Relaxed surfaces of Pt2SSe3 (P-3m1)

Miller indices refer to the conventional cell with roughly a = 3.7 Å, c = 20.6 Å. A slab's termination, or an adsorbate's site, needn't be the most stable one. Unless it was free, the lattice is the bulk crystal's, which may come from another functional.

A (0001) slab (4 Pt, 2 S and 6 Se atoms), relaxed in r2SCAN+rVV10 with the first 6 atoms held:
12
Lattice="3.6791 0 0 -1.8395 3.1862 0 0 0 32.7465" pbc="T T F"
Se 1.84 1.062 12.583
Pt 0 0 13.91
Se 0 2.124 15.236
Se 1.84 1.062 18.06
Pt 0 0 19.388
Se 0 2.124 20.71
Se 1.84 1.062 7.167
Pt 0 0 8.505
Se 0 2.124 9.821
S 1.84 1.062 23.288
Pt 0 0 24.442
S 0 2.124 25.616

A (10-18) slab (24 Pt, 12 S and 36 Se atoms), relaxed in r2SCAN+rVV10:
72
Lattice="3.6791 0 0 0 33.1075 0 0 0 28.0791" pbc="T T F"
Se 0 8.174 7.348
Se 0 32.886 7.278
Se 0 24.532 7.467
S 0 16.346 8.115
Pt 1.84 32.561 8.836
Pt 1.84 7.894 8.921
Pt 1.84 24.218 9.028
Se 1.84 5.467 9.132
Se 1.84 30.132 9.228
Se 1.84 21.791 9.415
Pt 1.84 15.957 9.512
S 1.84 13.647 9.79
Se 0 32.605 10.521
Se 0 7.875 10.609
Se 0 24.265 10.713
Pt 0 5.35 10.814
Pt 0 30.106 10.92
Se 0 2.817 11.046
S 0 15.895 11.062
Pt 0 21.766 11.108
Se 0 27.589 11.248
Pt 0 13.516 11.339
Se 0 19.256 11.449
S 0 11.124 11.548
Se 1.84 5.277 12.494
Se 1.84 30.081 12.604
Pt 1.84 2.792 12.774
Se 1.84 21.757 12.79
S 1.84 13.402 12.88
Pt 1.84 27.597 12.974
Pt 1.84 11.031 13.121
Se 1.84 0.31 13.203
Pt 1.84 19.278 13.178
S 1.84 8.657 13.403
Se 1.84 25.111 13.407
Se 1.84 16.803 13.612
Se 0 2.805 14.467
S 0 10.951 14.676
Se 0 27.604 14.672
Pt 0 0.329 14.902
Se 0 19.298 14.876
Pt 0 8.577 14.958
Pt 0 25.119 15.105
S 0 6.205 15.199
Pt 0 16.816 15.305
Se 0 30.959 15.289
Se 0 22.634 15.475
Se 0 14.331 15.585
S 1.84 8.484 16.531
Se 1.84 0.352 16.63
Pt 1.84 6.092 16.74
Se 1.84 25.126 16.831
S 1.84 3.713 17.017
Se 1.84 16.791 17.033
Pt 1.84 30.949 16.972
Pt 1.84 22.61 17.159
Pt 1.84 14.258 17.265
Se 1.84 28.45 17.366
Se 1.84 11.733 17.47
Se 1.84 20.111 17.558
S 0 5.961 18.289
Pt 0 3.651 18.567
Se 0 30.925 18.664
Se 0 14.141 18.947
Se 0 22.583 18.851
Pt 0 28.497 19.051
Pt 0 11.714 19.158
Pt 0 20.154 19.243
S 1.84 3.261 19.964
Se 1.84 28.183 20.612
Se 1.84 11.434 20.731
Se 1.84 19.83 20.801

A (10-18) slab (24 Pt, 12 S and 36 Se atoms), relaxed in r2SCAN+rVV10:
72
Lattice="3.6791 0 0 0 33.1075 0 0 0 28.0791" pbc="T T F"
Se 0 32.936 7.297
Se 0 8.359 7.411
Se 0 24.579 7.472
S 0 16.328 8.08
Pt 1.84 32.566 8.841
Pt 1.84 7.948 8.946
Pt 1.84 24.215 9.017
Se 1.84 5.501 9.152
Se 1.84 30.132 9.232
Se 1.84 21.78 9.409
Pt 1.84 15.927 9.469
S 1.84 13.614 9.76
Se 0 32.6 10.524
Se 0 7.884 10.63
Se 0 24.251 10.701
Pt 0 5.364 10.834
Pt 0 30.1 10.924
S 0 15.872 11.018
Se 0 2.832 11.057
Pt 0 21.754 11.102
Se 0 27.586 11.248
Pt 0 13.492 11.309
Se 0 19.245 11.441
S 0 11.104 11.535
Se 1.84 5.284 12.513
Se 1.84 30.078 12.608
Pt 1.84 2.801 12.785
Se 1.84 21.746 12.785
S 1.84 13.391 12.851
Pt 1.84 27.594 12.974
Pt 1.84 11.022 13.11
Se 1.84 0.318 13.211
Pt 1.84 19.269 13.169
S 1.84 8.652 13.414
Se 1.84 25.11 13.407
Se 1.84 16.794 13.601
Se 0 2.814 14.478
S 0 10.956 14.665
Se 0 27.605 14.672
Pt 0 0.339 14.91
Se 0 19.289 14.868
Pt 0 8.586 14.969
Pt 0 25.122 15.105
S 0 6.217 15.228
Pt 0 16.807 15.294
Se 0 30.969 15.294
Se 0 22.638 15.471
Se 0 14.324 15.566
S 1.84 8.503 16.544
Se 1.84 0.363 16.638
Pt 1.84 6.116 16.77
Se 1.84 25.129 16.831
Se 1.84 16.776 17.022
Pt 1.84 30.962 16.977
S 1.84 3.736 17.061
Pt 1.84 14.244 17.245
Pt 1.84 22.615 17.155
Se 1.84 11.724 17.449
Se 1.84 28.464 17.378
Se 1.84 20.115 17.555
S 0 5.993 18.319
Pt 0 3.681 18.61
Se 0 30.935 18.671
Se 0 22.584 18.848
Se 0 14.107 18.927
Pt 0 11.66 19.133
Pt 0 28.5 19.062
Pt 0 20.149 19.238
S 1.84 3.28 19.999
Se 1.84 28.137 20.607
Se 1.84 11.249 20.668
Se 1.84 19.78 20.782

A (0001) slab (4 Pt, 2 S and 6 Se atoms), relaxed in r2SCAN+rVV10 with the first 6 atoms held:
12
Lattice="3.6791 0 0 -1.8395 3.1862 0 0 0 32.5247" pbc="T T F"
Se 1.84 1.062 12.587
Pt 0 0 13.914
Se 0 2.124 15.236
S 1.84 1.062 17.838
Pt 0 0 19.001
S 0 2.124 20.163
Se 1.84 1.062 7.133
Pt 0 0 8.47
Se 0 2.124 9.788
Se 1.84 1.062 22.739
Pt 0 0 24.052
Se 0 2.124 25.391

A (01-14) slab (20 Pt, 10 S and 30 Se atoms), relaxed in r2SCAN+rVV10 with the first 12 atoms held:
60
Lattice="3.6791 0 0 0 24.6744 0 0 0 25.7826" pbc="T T F"
Se 1.84 15.342 12.566
S 0 21.485 12.582
Se 0 9.007 12.667
Se 1.84 2.675 12.766
Pt 0 17.028 12.79
Pt 1.84 10.692 12.891
Pt 1.84 23.029 12.891
Pt 0 4.355 12.992
Se 1.84 18.708 13.017
Se 0 12.376 13.115
Se 1.84 6.041 13.216
S 0 24.573 13.2
Se 0 5.403 7.226
Se 1.84 11.725 7.171
Se 1.84 23.937 7.174
S 0 18.243 7.276
Pt 0 13.282 7.528
Pt 0 0.785 7.63
Pt 1.84 6.947 7.618
Se 1.84 14.986 7.554
Se 1.84 2.48 7.729
Se 0 8.646 7.653
Pt 1.84 19.634 7.716
S 0 21.191 7.839
Se 0 13.525 9.964
S 1.84 19.833 10.036
Se 0 0.929 10.07
Se 1.84 7.184 10.06
Pt 1.84 15.206 10.081
Pt 0 8.865 10.177
Se 0 16.914 10.234
Pt 0 21.379 10.232
Pt 1.84 2.597 10.258
Se 1.84 10.572 10.328
Se 0 4.291 10.446
S 1.84 22.93 10.461
Se 0 17.092 15.337
S 1.84 23.127 15.322
Se 0 4.469 15.549
Se 1.84 10.811 15.455
Pt 1.84 18.786 15.525
Pt 0 0.004 15.55
Pt 0 12.518 15.605
S 1.84 1.55 15.746
Pt 1.84 6.177 15.702
Se 1.84 14.199 15.723
Se 0 20.454 15.713
Se 0 7.858 15.818
S 0 0.192 17.943
Pt 1.84 1.749 18.067
Se 0 12.737 18.13
Se 1.84 18.903 18.054
Se 1.84 6.397 18.229
Pt 1.84 14.436 18.164
Pt 0 20.598 18.152
Pt 0 8.101 18.255
S 0 3.14 18.507
Se 1.84 9.658 18.612
Se 0 15.98 18.556
Se 1.84 22.121 18.609

A (01-13) slab (16 Pt, 8 S and 24 Se atoms), relaxed in r2SCAN+rVV10 with the first 18 atoms held:
48
Lattice="3.6791 0 0 -1.8395 23.1898 0 0 0 26.0278" pbc="T T F"
Se 1.84 18.885 10.856
Pt 0 0 11.24
Se 0 4.305 11.623
S 1.84 1.497 11.728
Pt 1.84 5.947 12.046
Se 1.84 10.605 12.27
Se 0 7.595 12.467
Pt 0 12.252 12.691
Se 0 16.908 12.916
Se 1.84 13.898 13.112
Pt 1.84 18.556 13.336
S 1.84 23.006 13.654
Se 0 20.198 13.759
Pt 1.84 1.313 14.143
Se 1.84 5.618 14.526
S 0 2.81 14.631
Pt 0 7.261 14.949
Se 0 11.918 15.173
Se 0 14.124 7.192
Pt 1.839 15.658 7.665
Se 0 17.348 7.906
S 1.839 20.46 7.953
Pt 0 21.785 8.537
Se 1.839 3.012 8.576
S 0 0.138 8.838
Pt 0 4.473 9.207
Se 0 9.303 9.199
Se 1.839 6.161 9.497
Pt 1.84 10.769 9.823
Se 0 12.45 10.127
Se 1.839 15.561 10.09
Pt 0 17.209 10.44
S 0 21.699 10.86
Se 1.839 8.907 15.302
Pt 1.84 13.6 15.589
Se 0 15.247 15.937
Se 1.839 18.325 15.895
Pt 0 19.999 16.209
S 1.84 1.117 16.551
Pt 0 2.645 16.922
Se 1.839 21.445 16.865
Se 0 7.123 17.495
S 1.84 3.945 17.57
Pt 1.84 8.82 17.735
Se 1.839 13.477 18.123
Se 0 10.32 18.282
Pt 0 15.167 18.364
Se 1.839 16.7 18.843

A (01-13) slab (16 Pt, 8 S and 24 Se atoms), relaxed in r2SCAN+rVV10 with the first 18 atoms held:
48
Lattice="3.6791 0 0 -1.8395 23.1898 0 0 0 26.0278" pbc="T T F"
Se 1.84 18.885 10.856
Pt 0 0 11.24
Se 0 4.305 11.623
S 1.84 1.497 11.728
Pt 1.84 5.947 12.046
Se 1.84 10.605 12.27
Se 0 7.595 12.467
Pt 0 12.252 12.691
Se 0 16.908 12.916
Se 1.84 13.898 13.112
Pt 1.84 18.556 13.336
S 1.84 23.006 13.654
Se 0 20.198 13.759
Pt 1.84 1.313 14.143
Se 1.84 5.618 14.526
S 0 2.81 14.631
Pt 0 7.261 14.949
Se 0 11.918 15.173
Se 0 14.156 7.149
Pt 1.839 15.68 7.65
Se 0 17.365 7.908
S 1.839 20.453 7.971
Se 1.839 3.042 8.54
Pt 0 21.782 8.544
S 0 0.135 8.841
Pt 0 4.488 9.195
Se 0 9.31 9.192
Se 1.839 6.171 9.504
Pt 1.84 10.773 9.823
Se 0 12.453 10.129
Se 1.839 15.567 10.076
Pt 0 17.212 10.437
S 0 21.695 10.873
Se 1.839 8.912 15.289
Pt 1.84 13.588 15.593
Se 1.839 18.318 15.893
Se 0 15.231 15.97
Pt 0 19.993 16.21
S 1.84 1.101 16.545
Pt 0 2.624 16.926
Se 1.839 21.429 16.881
Se 0 7.125 17.494
S 1.84 3.927 17.57
Pt 1.84 8.822 17.727
Se 1.839 13.404 18.118
Se 0 10.308 18.299
Pt 0 15.085 18.4
Se 1.839 16.598 18.923
